Relaxed structures from a DFT study of O on C's site at the C core of the basal 90° Shockley partial in SiC (P63mc)

They can include metastable forms and reference structures, such as a clean host or a free molecule. Learned potentials proposed many of the starting structures, and made any amorphous part.

The defect in the dipole's cell (C447OSi448, charge +2), relaxed in r2SCAN:
896
Lattice="19.5527 -20.1928 -1.5565 17.7566 20.1928 1.5522 0 0 12.3107" pbc="T T T"
Si 8.978 -2.39 -0.185
C 8.889 -5.496 -0.064
C 17.572 -17.966 -0.013
Si 19.354 -17.342 -0.007
C 19.45 -15.451 -0.01
Si 15.934 -14.794 -0.011
Si 21.23 -14.821 -0.01
C 15.969 -12.904 -0.011
C 21.281 -12.925 -0.014
Si 14.203 -12.273 -0.012
Si 19.506 -12.286 -0.012
Si 24.851 -12.311 -0.022
C 14.204 -10.4 -0.013
C 19.521 -10.397 -0.012
C 24.866 -10.406 -0.016
Si 12.429 -9.789 -0.014
Si 17.741 -9.765 -0.011
Si 23.083 -9.757 -0.013
Si 28.435 -9.761 -0.016
C 12.412 -7.913 -0.019
C 17.721 -7.873 -0.011
C 23.077 -7.85 -0.01
C 28.442 -7.836 -0.01
Si 8.883 -7.351 -0.035
Si 14.172 -7.283 -0.012
Si 19.49 -7.241 -0.01
Si 24.857 -7.2 -0.009
Si 30.234 -7.205 -0.017
C 14.131 -5.404 -0.009
C 19.437 -5.352 -0.008
C 24.829 -5.29 -0.004
C 30.259 -5.29 -0.021
Si 10.647 -4.888 -0.02
Si 5.404 -4.819 -0.021
Si 15.878 -4.749 -0.007
Si 21.203 -4.707 -0.009
Si 32.079 -4.69 -0.011
Si 26.618 -4.619 0.031
C 10.653 -3.052 -0.01
C 5.48 -2.92 -0.019
C 15.777 -2.857 0
C 21.087 -2.812 -0.011
C 32.16 -2.785 -0.016
Si 3.768 -2.261 0.012
Si 13.996 -2.257 0.002
Si 19.269 -2.199 -0.006
Si 24.642 -2.116 0.012
Si 30.371 -2.108 -0.029
C 13.793 -0.366 0.026
C 19.058 -0.313 -0.003
C 36.003 -0.305 -0.005
C 26.563 -2.686 0.091
C 4.024 -0.354 0.076
Si 5.858 0.145 0.139
Si 12.01 0.222 0.068
Si 27.168 0.538 0.371
Si 9.43 0.185 1.188
C 8.067 -3.017 1.361
Si 25.078 0.535 1.404
C 8.999 2.095 1.413
C 20.22 -17.983 1.535
Si 22.011 -17.362 1.549
C 22.116 -15.472 1.527
C 16.804 -15.433 1.527
Si 23.911 -14.859 1.524
Si 18.577 -14.807 1.528
C 23.956 -12.954 1.514
C 13.325 -12.881 1.528
C 18.622 -12.913 1.527
Si 16.853 -12.28 1.527
Si 22.175 -12.297 1.523
C 11.549 -10.407 1.526
C 16.86 -10.398 1.526
C 22.193 -10.401 1.526
C 27.54 -10.415 1.52
Si 9.773 -9.805 1.523
Si 15.083 -9.775 1.527
Si 20.407 -9.763 1.528
Si 25.76 -9.756 1.524
C 9.764 -7.937 1.511
C 15.063 -7.892 1.525
C 20.392 -7.865 1.529
C 25.762 -7.837 1.529
Si 11.53 -7.324 1.526
Si 16.825 -7.257 1.528
Si 22.167 -7.227 1.529
Si 27.548 -7.189 1.534
C 11.509 -5.459 1.529
C 6.255 -5.449 1.515
C 16.774 -5.371 1.531
C 22.119 -5.334 1.531
C 27.556 -5.271 1.546
Si 8.029 -4.877 1.457
Si 13.245 -4.789 1.529
Si 18.529 -4.727 1.531
Si 23.892 -4.677 1.533
Si 29.383 -4.657 1.533
C 2.879 -2.873 1.545
C 13.171 -2.895 1.541
C 18.415 -2.834 1.534
C 23.776 -2.784 1.536
C 29.453 -2.761 1.533
Si 6.366 -2.369 1.523
Si 11.403 -2.316 1.525
Si 16.615 -2.218 1.541
Si 21.94 -2.176 1.533
Si 33.111 -2.174 1.528
C 21.694 -0.293 1.53
C 33.355 -0.282 1.501
Si 19.897 0.328 1.54
Si 35.151 0.335 1.525
Si 29.922 0.395 1.525
C 19.728 2.221 1.542
Si 10.819 2.765 1.529
Si 16.168 2.823 1.546
Si 21.473 2.866 1.54
Si 31.853 2.895 1.544
C 5.255 4.658 1.508
C 10.705 4.661 1.534
C 16.075 4.714 1.543
C 21.399 4.751 1.545
C 31.919 4.78 1.543
Si 7.06 5.305 1.52
Si 12.495 5.325 1.542
Si 17.847 5.357 1.543
Si 28.425 5.46 1.548
C 7.077 7.215 1.523
C 12.45 7.23 1.54
C 17.802 7.252 1.543
C 23.12 7.285 1.547
C 28.426 7.325 1.543
Si 10.666 7.863 1.543
Si 16.02 7.873 1.543
Si 21.345 7.888 1.544
Si 26.651 7.918 1.548
C 10.66 9.772 1.541
C 16.009 9.766 1.544
C 21.33 9.768 1.542
C 26.644 9.781 1.538
Si 14.233 10.405 1.544
Si 19.56 10.396 1.543
Si 24.868 10.385 1.54
C 14.251 12.309 1.547
C 19.571 12.288 1.545
C 24.866 12.256 1.535
Si 16.04 12.929 1.547
Si 21.346 12.896 1.542
C 16.093 14.824 1.549
C 21.386 14.783 1.543
Si 17.886 15.446 1.55
Si 27.659 -2.093 1.607
C 11.163 -0.419 1.591
C 1.329 -0.321 1.553
C 16.396 -0.331 1.558
Si 3.119 0.286 1.581
Si 14.582 0.284 1.583
C 3.322 2.184 1.551
C 14.393 2.178 1.551
C 30.081 2.288 1.559
C 24.911 2.387 1.551
Si 5.088 2.793 1.588
Si 26.662 2.992 1.602
C 26.665 4.848 1.573
Si 23.15 5.405 1.551
C 17.998 17.345 1.556
Si 16.247 17.991 1.553
C 6.729 -0.495 1.747
C 28.154 -0.24 1.738
C 8.263 -0.502 2.45
Si 8.807 -2.355 2.904
Si 8.883 -7.339 3.045
C 8.877 -5.473 3.019
Si 10.619 -4.831 3.049
Si 24.683 -2.12 3.044
C 24.411 -0.238 3.001
C 30.816 -0.25 3.015
Si 22.556 0.36 3.049
C 6.062 2.124 3.023
Si 7.94 2.736 2.971
C 7.959 4.641 3.023
C 17.569 -17.965 3.067
Si 19.354 -17.341 3.072
C 19.45 -15.449 3.067
Si 15.945 -14.78 3.067
Si 21.233 -14.821 3.068
C 15.976 -12.896 3.067
C 21.283 -12.923 3.063
Si 14.206 -12.276 3.068
Si 19.507 -12.287 3.066
Si 24.855 -12.314 3.056
C 14.207 -10.402 3.066
C 19.52 -10.398 3.067
C 24.866 -10.407 3.062
Si 12.432 -9.793 3.064
Si 17.74 -9.766 3.067
Si 23.083 -9.758 3.065
Si 28.434 -9.76 3.064
C 12.418 -7.923 3.059
C 17.72 -7.875 3.067
C 23.077 -7.85 3.067
C 28.441 -7.835 3.073
Si 14.174 -7.284 3.063
Si 19.489 -7.242 3.068
Si 24.858 -7.201 3.068
Si 30.234 -7.205 3.075
C 14.134 -5.405 3.064
C 19.436 -5.354 3.07
C 24.832 -5.293 3.069
C 30.261 -5.291 3.084
Si 5.407 -4.819 3.065
Si 15.877 -4.747 3.07
Si 21.2 -4.709 3.07
Si 32.085 -4.697 3.075
Si 26.621 -4.622 3.075
C 5.493 -2.93 3.071
C 10.572 -2.928 3.054
C 15.773 -2.853 3.077
C 21.081 -2.817 3.07
C 32.18 -2.803 3.079
C 26.571 -2.691 3.079
Si 3.774 -2.256 3.083
Si 13.985 -2.25 3.085
Si 19.267 -2.2 3.074
Si 30.409 -2.112 3.07
C 3.961 -0.352 3.111
C 13.703 -0.365 3.139
C 19.049 -0.316 3.072
C 35.993 -0.303 3.077
Si 0.487 0.317 3.098
Si 17.254 0.311 3.086
Si 32.557 0.361 3.053
C 11.677 2.119 3.093
C 17.076 2.205 3.083
C 22.356 2.247 3.081
C 32.707 2.255 3.077
C 27.525 2.378 3.148
Si 13.476 2.786 3.093
Si 18.833 2.844 3.079
Si 24.072 2.93 3.101
Si 34.477 2.871 3.078
Si 29.274 3 3.093
C 13.387 4.682 3.082
C 18.745 4.731 3.081
C 24.032 4.803 3.101
C 29.299 4.852 3.083
Si 9.772 5.287 3.069
Si 15.171 5.339 3.083
Si 20.506 5.375 3.082
Si 25.784 5.447 3.107
Si 31.067 5.438 3.082
C 9.761 7.207 3.074
C 15.127 7.24 3.082
C 20.466 7.264 3.083
C 25.771 7.314 3.091
Si 7.981 7.864 3.07
Si 13.342 7.865 3.083
Si 18.688 7.88 3.082
Si 23.996 7.905 3.086
Si 29.309 7.92 3.082
C 13.334 9.768 3.083
C 18.674 9.767 3.082
C 23.984 9.774 3.08
Si 11.557 10.422 3.082
Si 16.901 10.4 3.083
Si 22.212 10.391 3.081
C 11.568 12.342 3.085
C 16.918 12.298 3.085
C 22.217 12.274 3.08
Si 18.698 12.916 3.084
Si 23.99 12.868 3.074
Si 13.366 12.952 3.084
C 18.75 14.807 3.087
C 13.41 14.851 3.086
Si 20.532 15.421 3.086
Si 15.218 15.466 3.088
C 15.324 17.365 3.089
Si 18.897 17.971 3.097
Si 5.746 0.23 3.155
Si 11.834 0.215 3.191
Si 27.872 0.565 3.443
Si 8.336 0.218 4.29
C 8.055 -2.997 4.493
Si 29.966 0.541 4.473
C 8.789 2.085 4.492
C 20.227 -17.98 4.607
Si 22.027 -17.359 4.611
C 22.118 -15.467 4.603
C 16.802 -15.434 4.606
Si 18.577 -14.808 4.607
Si 23.913 -14.848 4.595
C 13.322 -12.887 4.607
C 18.623 -12.914 4.606
C 23.954 -12.944 4.596
Si 16.854 -12.28 4.606
Si 22.176 -12.294 4.601
C 11.55 -10.407 4.603
C 16.86 -10.397 4.606
C 22.191 -10.398 4.604
C 27.539 -10.414 4.599
Si 9.773 -9.806 4.598
Si 15.083 -9.774 4.605
Si 20.407 -9.761 4.605
Si 25.76 -9.756 4.602
C 9.765 -7.939 4.584
C 15.063 -7.889 4.604
C 20.393 -7.862 4.607
C 25.76 -7.836 4.607
Si 11.529 -7.321 4.589
Si 16.824 -7.256 4.606
Si 22.17 -7.224 4.607
Si 27.543 -7.18 4.613
C 6.256 -5.455 4.597
C 11.507 -5.453 4.581
C 16.772 -5.371 4.609
C 22.126 -5.328 4.608
C 27.534 -5.248 4.625
Si 8.02 -4.866 4.555
Si 13.25 -4.798 4.603
Si 18.528 -4.727 4.609
Si 23.904 -4.67 4.606
Si 29.337 -4.605 4.609
C 2.887 -2.865 4.623
C 13.182 -2.915 4.612
C 18.413 -2.834 4.613
C 23.81 -2.768 4.599
C 29.335 -2.632 4.605
Si 11.418 -2.364 4.626
Si 6.373 -2.301 4.611
Si 16.616 -2.218 4.617
Si 21.952 -2.174 4.602
Si 33.122 -2.175 4.61
C 1.353 -0.319 4.642
C 16.408 -0.331 4.623
C 21.695 -0.294 4.579
C 33.356 -0.283 4.608
Si 14.604 0.286 4.641
Si 19.896 0.327 4.601
Si 35.15 0.336 4.619
Si 25.119 0.387 4.6
C 3.363 2.185 4.633
C 14.405 2.18 4.625
C 19.724 2.22 4.616
C 24.958 2.285 4.633
C 30.138 2.391 4.622
Si 10.693 2.69 4.6
Si 5.188 2.785 4.627
Si 16.173 2.826 4.621
Si 21.467 2.866 4.617
Si 31.887 2.938 4.618
C 10.659 4.62 4.609
C 5.257 4.681 4.611
C 16.078 4.715 4.62
C 21.396 4.752 4.621
C 26.663 4.835 4.649
C 31.939 4.81 4.619
Si 7.065 5.299 4.59
Si 12.464 5.3 4.617
Si 17.849 5.358 4.62
Si 23.143 5.418 4.627
Si 28.425 5.449 4.631
C 7.082 7.218 4.603
C 12.439 7.216 4.617
C 17.803 7.253 4.621
C 23.117 7.293 4.624
C 28.426 7.318 4.623
Si 10.659 7.859 4.615
Si 16.02 7.873 4.62
Si 21.342 7.892 4.622
Si 26.652 7.916 4.626
C 10.659 9.772 4.618
C 16.009 9.767 4.621
C 21.329 9.77 4.62
C 26.644 9.779 4.616
Si 14.233 10.407 4.621
Si 19.559 10.397 4.621
Si 24.869 10.386 4.617
C 14.251 12.312 4.623
C 19.571 12.289 4.622
C 24.867 12.26 4.612
Si 16.04 12.93 4.624
Si 21.346 12.897 4.621
C 16.093 14.825 4.626
C 21.387 14.782 4.622
Si 17.886 15.448 4.628
C 17.998 17.348 4.635
Si 16.244 17.992 4.631
Si 27.378 -2.065 4.674
C 6.59 -0.397 4.684
Si 3.165 0.292 4.672
Si 26.668 2.974 4.676
C 11.025 -0.53 4.835
C 26.893 -0.234 4.799
C 9.481 -0.549 5.508
Si 8.976 -2.385 5.969
C 17.575 -17.966 6.141
Si 19.359 -17.341 6.144
C 19.453 -15.45 6.145
Si 15.934 -14.794 6.144
Si 21.235 -14.821 6.141
C 15.969 -12.904 6.144
C 21.284 -12.924 6.142
Si 14.204 -12.273 6.144
Si 19.508 -12.286 6.143
Si 24.854 -12.311 6.135
C 14.204 -10.4 6.143
C 19.521 -10.397 6.144
C 24.865 -10.405 6.142
Si 12.429 -9.789 6.141
Si 17.741 -9.765 6.144
Si 23.082 -9.757 6.143
Si 28.434 -9.76 6.139
C 12.411 -7.913 6.136
C 17.721 -7.873 6.145
C 23.076 -7.849 6.146
C 28.442 -7.835 6.146
Si 8.883 -7.351 6.12
Si 14.172 -7.282 6.143
Si 19.49 -7.241 6.146
Si 24.857 -7.2 6.146
Si 30.234 -7.205 6.138
C 8.888 -5.496 6.092
C 14.13 -5.404 6.146
C 19.437 -5.352 6.147
C 30.259 -5.29 6.135
Si 10.645 -4.886 6.136
Si 5.406 -4.813 6.135
Si 15.876 -4.749 6.148
Si 21.203 -4.707 6.146
Si 32.078 -4.69 6.144
C 10.651 -3.052 6.145
C 5.488 -2.92 6.138
C 21.087 -2.812 6.144
C 32.16 -2.785 6.139
Si 19.269 -2.199 6.149
Si 30.371 -2.108 6.127
C 24.234 -0.263 6.104
C 30.639 -0.217 6.08
Si 22.491 0.35 6.129
Si 32.49 0.371 6.125
C 11.69 2.122 6.14
Si 7.953 2.728 6.086
C 7.96 4.644 6.123
Si 9.766 5.288 6.143
Si 7.982 7.866 6.145
C 24.829 -5.29 6.152
Si 26.618 -4.619 6.186
C 15.775 -2.856 6.155
C 26.563 -2.686 6.247
Si 13.992 -2.255 6.158
Si 3.784 -2.242 6.167
Si 24.642 -2.116 6.167
C 13.786 -0.365 6.182
C 4.051 -0.345 6.228
C 19.058 -0.313 6.152
C 36.006 -0.305 6.15
Si 11.997 0.228 6.225
Si 0.489 0.32 6.168
Si 17.248 0.31 6.165
C 6.098 2.138 6.183
C 17.074 2.204 6.162
C 22.347 2.246 6.152
C 32.695 2.256 6.156
C 27.514 2.354 6.227
Si 13.475 2.797 6.152
Si 18.833 2.841 6.158
Si 24.067 2.935 6.155
Si 29.266 2.948 6.176
Si 34.473 2.868 6.159
C 13.387 4.689 6.155
C 18.746 4.73 6.159
C 24.029 4.804 6.159
C 29.292 4.821 6.169
Si 15.17 5.341 6.156
Si 20.506 5.374 6.16
Si 25.783 5.444 6.181
Si 31.06 5.427 6.16
C 9.761 7.21 6.151
C 15.127 7.241 6.158
C 20.466 7.264 6.161
C 25.77 7.313 6.167
Si 13.341 7.863 6.155
Si 18.688 7.879 6.16
Si 23.995 7.905 6.163
Si 29.309 7.922 6.16
C 13.335 9.765 6.158
C 18.674 9.767 6.16
C 23.985 9.774 6.157
Si 11.558 10.416 6.158
Si 16.901 10.4 6.16
Si 22.213 10.391 6.159
C 11.574 12.331 6.163
C 16.918 12.299 6.162
C 22.217 12.273 6.158
Si 13.369 12.949 6.164
Si 18.699 12.917 6.162
Si 23.991 12.867 6.153
C 13.415 14.847 6.168
C 18.751 14.81 6.165
Si 20.535 15.426 6.165
Si 15.221 15.465 6.167
C 15.331 17.363 6.17
Si 18.905 17.976 6.176
Si 5.923 0.24 6.278
Si 27.168 0.538 6.526
Si 9.408 0.205 7.358
C 8.07 -3.017 7.518
Si 8.029 -4.874 7.612
Si 25.078 0.535 7.559
C 8.966 2.099 7.567
C 20.222 -17.983 7.688
Si 22.014 -17.361 7.679
C 22.116 -15.471 7.686
C 16.804 -15.433 7.682
Si 23.91 -14.855 7.67
Si 18.577 -14.806 7.681
C 23.956 -12.951 7.681
C 13.325 -12.881 7.683
C 18.622 -12.913 7.682
Si 16.853 -12.28 7.682
Si 22.174 -12.296 7.681
C 11.549 -10.407 7.681
C 16.86 -10.398 7.682
C 22.192 -10.4 7.682
C 27.54 -10.414 7.678
Si 9.773 -9.805 7.679
Si 15.083 -9.775 7.682
Si 20.407 -9.762 7.683
Si 25.76 -9.756 7.679
C 9.764 -7.937 7.666
C 15.063 -7.892 7.681
C 20.392 -7.865 7.684
C 25.762 -7.837 7.685
Si 11.53 -7.324 7.681
Si 16.825 -7.256 7.684
Si 22.167 -7.227 7.684
Si 27.548 -7.189 7.69
C 11.508 -5.46 7.684
C 6.256 -5.448 7.672
C 16.773 -5.371 7.686
C 22.119 -5.334 7.686
C 27.556 -5.271 7.702
Si 13.244 -4.788 7.684
Si 18.529 -4.727 7.686
Si 23.892 -4.677 7.689
Si 29.383 -4.656 7.688
C 2.885 -2.87 7.697
C 13.168 -2.894 7.696
C 18.414 -2.833 7.689
C 23.776 -2.784 7.691
C 29.453 -2.76 7.689
Si 6.37 -2.358 7.682
Si 11.399 -2.313 7.68
Si 16.614 -2.218 7.696
Si 21.94 -2.176 7.688
Si 33.112 -2.174 7.683
C 11.153 -0.418 7.746
C 1.34 -0.318 7.707
C 16.395 -0.331 7.713
C 21.694 -0.293 7.685
C 33.356 -0.281 7.656
Si 3.14 0.297 7.721
Si 14.579 0.284 7.736
Si 19.898 0.328 7.695
Si 35.153 0.335 7.679
Si 29.922 0.395 7.68
C 3.35 2.191 7.708
C 14.39 2.178 7.701
C 19.728 2.221 7.696
C 30.081 2.288 7.714
C 24.911 2.387 7.707
Si 5.169 2.801 7.697
Si 10.761 2.763 7.664
Si 16.166 2.823 7.699
Si 21.473 2.866 7.695
Si 31.853 2.895 7.699
C 5.25 4.693 7.692
C 10.693 4.661 7.685
C 16.074 4.713 7.696
C 21.399 4.751 7.7
C 26.665 4.848 7.729
C 31.919 4.781 7.698
Si 7.058 5.313 7.657
Si 12.481 5.321 7.692
Si 17.846 5.357 7.697
Si 23.15 5.405 7.706
Si 28.425 5.46 7.703
C 7.08 7.226 7.681
C 12.448 7.228 7.696
C 17.802 7.252 7.698
C 23.12 7.285 7.702
C 28.426 7.325 7.698
Si 10.662 7.859 7.69
Si 16.019 7.872 7.697
Si 21.345 7.889 7.7
Si 26.651 7.918 7.703
C 10.659 9.771 7.697
C 16.009 9.766 7.699
C 21.33 9.768 7.698
C 26.644 9.781 7.694
Si 14.233 10.405 7.698
Si 19.56 10.397 7.699
Si 24.868 10.385 7.695
C 14.251 12.309 7.702
C 19.572 12.289 7.7
C 24.866 12.257 7.69
Si 16.04 12.929 7.702
Si 21.347 12.898 7.698
C 16.094 14.824 7.705
C 21.388 14.783 7.699
Si 17.887 15.447 7.705
C 18.001 17.346 7.711
Si 16.249 17.992 7.708
Si 27.659 -2.093 7.763
Si 26.662 2.992 7.757
C 6.74 -0.516 7.922
C 28.153 -0.24 7.893
C 8.27 -0.514 8.635
Si 8.81 -2.357 9.062
Si 7.948 2.734 9.113
C 17.568 -17.966 9.221
Si 19.351 -17.34 9.223
C 19.448 -15.45 9.222
Si 15.945 -14.78 9.222
Si 21.228 -14.82 9.22
C 15.976 -12.897 9.222
C 21.28 -12.924 9.219
Si 14.206 -12.276 9.223
Si 19.505 -12.286 9.221
Si 24.853 -12.312 9.214
C 14.206 -10.402 9.222
C 19.52 -10.398 9.222
C 24.868 -10.407 9.219
Si 12.432 -9.793 9.219
Si 17.74 -9.766 9.222
Si 23.083 -9.758 9.221
Si 28.435 -9.76 9.219
C 12.418 -7.923 9.214
C 17.72 -7.875 9.223
C 23.077 -7.85 9.223
C 28.442 -7.835 9.229
Si 8.883 -7.338 9.201
Si 14.174 -7.284 9.218
Si 19.489 -7.242 9.223
Si 24.858 -7.201 9.223
Si 30.234 -7.205 9.231
C 8.877 -5.472 9.176
C 14.134 -5.405 9.219
C 19.436 -5.354 9.226
C 24.832 -5.293 9.224
C 30.261 -5.291 9.239
Si 5.407 -4.819 9.221
Si 10.62 -4.832 9.205
Si 15.877 -4.747 9.225
Si 21.2 -4.709 9.225
Si 32.085 -4.697 9.23
Si 26.621 -4.622 9.231
C 5.492 -2.93 9.231
C 10.574 -2.931 9.212
C 15.772 -2.853 9.232
C 21.081 -2.817 9.226
C 32.18 -2.803 9.234
C 26.571 -2.691 9.234
Si 3.775 -2.255 9.235
Si 13.985 -2.25 9.239
Si 19.267 -2.2 9.229
Si 24.683 -2.12 9.2
Si 30.409 -2.112 9.225
C 19.049 -0.316 9.227
C 35.995 -0.303 9.231
C 24.411 -0.238 9.156
C 30.816 -0.25 9.17
Si 0.489 0.317 9.246
Si 17.254 0.311 9.24
Si 22.556 0.36 9.204
Si 32.557 0.361 9.207
C 11.68 2.119 9.228
C 17.076 2.205 9.235
C 22.356 2.247 9.236
C 32.707 2.255 9.232
Si 13.479 2.787 9.239
Si 18.833 2.844 9.233
Si 34.477 2.871 9.231
Si 29.274 3 9.248
C 7.959 4.641 9.179
C 13.387 4.683 9.233
C 18.745 4.731 9.235
C 29.299 4.853 9.238
Si 9.772 5.288 9.213
Si 15.171 5.339 9.235
Si 20.506 5.375 9.237
Si 31.067 5.438 9.237
C 9.762 7.207 9.23
C 15.127 7.241 9.236
C 20.466 7.264 9.238
C 25.771 7.314 9.246
Si 7.982 7.865 9.222
Si 13.343 7.866 9.234
Si 18.688 7.88 9.237
Si 23.996 7.905 9.241
Si 29.309 7.921 9.237
C 13.334 9.769 9.238
C 18.674 9.767 9.237
C 23.984 9.774 9.235
Si 11.557 10.422 9.235
Si 16.901 10.4 9.237
Si 22.213 10.391 9.236
C 11.568 12.342 9.24
C 16.919 12.298 9.24
C 22.217 12.274 9.236
Si 18.699 12.917 9.239
Si 23.99 12.87 9.229
Si 13.367 12.952 9.239
C 18.752 14.808 9.242
C 13.41 14.851 9.241
Si 20.535 15.424 9.24
Si 15.218 15.466 9.243
C 15.325 17.365 9.244
Si 18.903 17.975 9.25
C 3.964 -0.351 9.268
C 13.703 -0.365 9.294
Si 5.749 0.233 9.301
Si 11.834 0.213 9.338
C 6.066 2.127 9.258
C 27.525 2.377 9.304
Si 24.072 2.93 9.257
C 24.032 4.803 9.256
Si 25.783 5.447 9.262
Si 27.873 0.565 9.598
Si 8.343 0.206 10.456
Si 29.966 0.541 10.628
C 8.817 2.084 10.637
C 9.765 -7.939 10.739
Si 11.53 -7.322 10.744
C 11.508 -5.454 10.737
Si 8.019 -4.866 10.711
C 8.052 -2.993 10.653
C 21.695 -0.294 10.735
Si 10.769 2.704 10.743
Si 5.112 2.791 10.728
Si 7.068 5.293 10.726
C 20.217 -17.982 10.762
Si 22.001 -17.355 10.767
C 22.111 -15.469 10.758
C 16.801 -15.435 10.761
Si 18.575 -14.808 10.762
Si 23.9 -14.847 10.751
C 13.322 -12.888 10.762
C 18.621 -12.914 10.761
C 23.952 -12.949 10.751
Si 16.853 -12.28 10.762
Si 22.171 -12.295 10.757
C 11.55 -10.407 10.758
C 16.86 -10.397 10.762
C 22.192 -10.399 10.759
C 27.539 -10.417 10.754
Si 9.773 -9.806 10.754
Si 15.083 -9.774 10.76
Si 20.407 -9.761 10.76
Si 25.76 -9.755 10.758
C 15.063 -7.889 10.759
C 20.394 -7.863 10.762
C 25.761 -7.836 10.763
Si 16.825 -7.256 10.761
Si 22.17 -7.224 10.762
Si 27.544 -7.179 10.768
C 6.256 -5.456 10.753
C 16.773 -5.371 10.764
C 22.126 -5.328 10.763
C 27.534 -5.247 10.781
Si 13.251 -4.799 10.758
Si 18.528 -4.727 10.765
Si 23.904 -4.67 10.762
Si 29.337 -4.605 10.764
C 2.882 -2.866 10.775
C 13.184 -2.916 10.768
C 18.413 -2.834 10.768
C 23.81 -2.768 10.754
C 29.335 -2.632 10.761
Si 11.421 -2.366 10.78
Si 6.368 -2.304 10.768
Si 16.616 -2.218 10.771
Si 21.951 -2.173 10.758
Si 33.122 -2.175 10.764
Si 27.378 -2.065 10.829
C 1.347 -0.32 10.797
C 16.41 -0.331 10.778
C 33.356 -0.283 10.762
Si 3.151 0.282 10.814
Si 14.607 0.285 10.793
Si 19.896 0.327 10.756
Si 35.149 0.336 10.772
Si 25.118 0.387 10.755
C 3.344 2.18 10.793
C 14.408 2.181 10.776
C 19.723 2.22 10.771
C 24.958 2.285 10.788
C 30.139 2.391 10.777
Si 16.176 2.826 10.774
Si 21.466 2.866 10.772
Si 31.887 2.938 10.773
Si 26.668 2.974 10.831
C 10.674 4.627 10.764
C 5.262 4.656 10.792
C 16.079 4.716 10.774
C 21.396 4.752 10.776
C 26.663 4.835 10.804
C 31.939 4.809 10.774
Si 12.482 5.308 10.769
Si 17.85 5.359 10.775
Si 23.143 5.418 10.782
Si 28.425 5.449 10.787
C 7.08 7.208 10.76
C 12.443 7.22 10.773
C 17.804 7.253 10.776
C 23.116 7.293 10.779
C 28.426 7.318 10.779
Si 10.664 7.864 10.764
Si 16.021 7.874 10.775
Si 21.342 7.892 10.777
Si 26.652 7.916 10.782
C 10.66 9.773 10.773
C 16.009 9.767 10.776
C 21.329 9.77 10.775
C 26.644 9.779 10.771
Si 14.234 10.407 10.775
Si 19.559 10.397 10.776
Si 24.869 10.387 10.772
C 14.251 12.312 10.778
C 19.571 12.289 10.778
C 24.867 12.26 10.767
Si 16.04 12.93 10.778
Si 21.346 12.897 10.775
C 16.093 14.825 10.781
C 21.387 14.782 10.777
Si 17.887 15.448 10.781
C 17.998 17.349 10.787
Si 16.245 17.992 10.785
C 6.582 -0.359 10.864
C 11.03 -0.529 10.99
C 26.893 -0.234 10.954
C 9.491 -0.549 11.666
C 30.639 -0.217 12.235
Si 8.338 2.853 12.215
C 24.234 -0.262 12.259
Si 0.481 0.318 12.324
Si 17.248 0.31 12.321
Si 22.491 0.35 12.284
Si 32.49 0.371 12.28
C 11.713 2.123 12.299
C 17.074 2.204 12.317
C 22.347 2.246 12.307
C 32.694 2.256 12.311
Si 13.498 2.799 12.309
Si 18.833 2.842 12.314
Si 24.067 2.935 12.31
Si 29.266 2.948 12.331
Si 34.472 2.868 12.314
C 7.971 4.649 12.277
C 13.394 4.691 12.311
C 18.746 4.73 12.315
C 24.029 4.804 12.314
C 29.292 4.821 12.324
Si 9.817 5.317 12.303
Si 15.177 5.343 12.312
Si 20.506 5.374 12.316
Si 25.783 5.444 12.336
Si 31.061 5.426 12.315
C 9.765 7.217 12.307
C 15.13 7.243 12.313
C 20.466 7.264 12.316
C 25.77 7.313 12.323
Si 7.978 7.864 12.301
Si 13.345 7.866 12.311
Si 18.688 7.88 12.315
Si 23.995 7.905 12.318
Si 29.309 7.922 12.315
C 13.336 9.767 12.313
C 18.674 9.767 12.315
C 23.984 9.774 12.312
Si 11.56 10.418 12.314
Si 16.901 10.4 12.316
Si 22.212 10.391 12.314
C 11.574 12.331 12.318
C 16.918 12.299 12.317
C 22.217 12.273 12.313
Si 13.369 12.949 12.319
Si 18.698 12.916 12.317
Si 23.991 12.865 12.308
C 13.416 14.847 12.323
C 18.75 14.809 12.319
Si 20.533 15.424 12.318
Si 15.221 15.465 12.321
C 15.331 17.363 12.325
Si 18.9 17.972 12.33
O 5.802 2.059 12.355
C 27.514 2.354 12.382
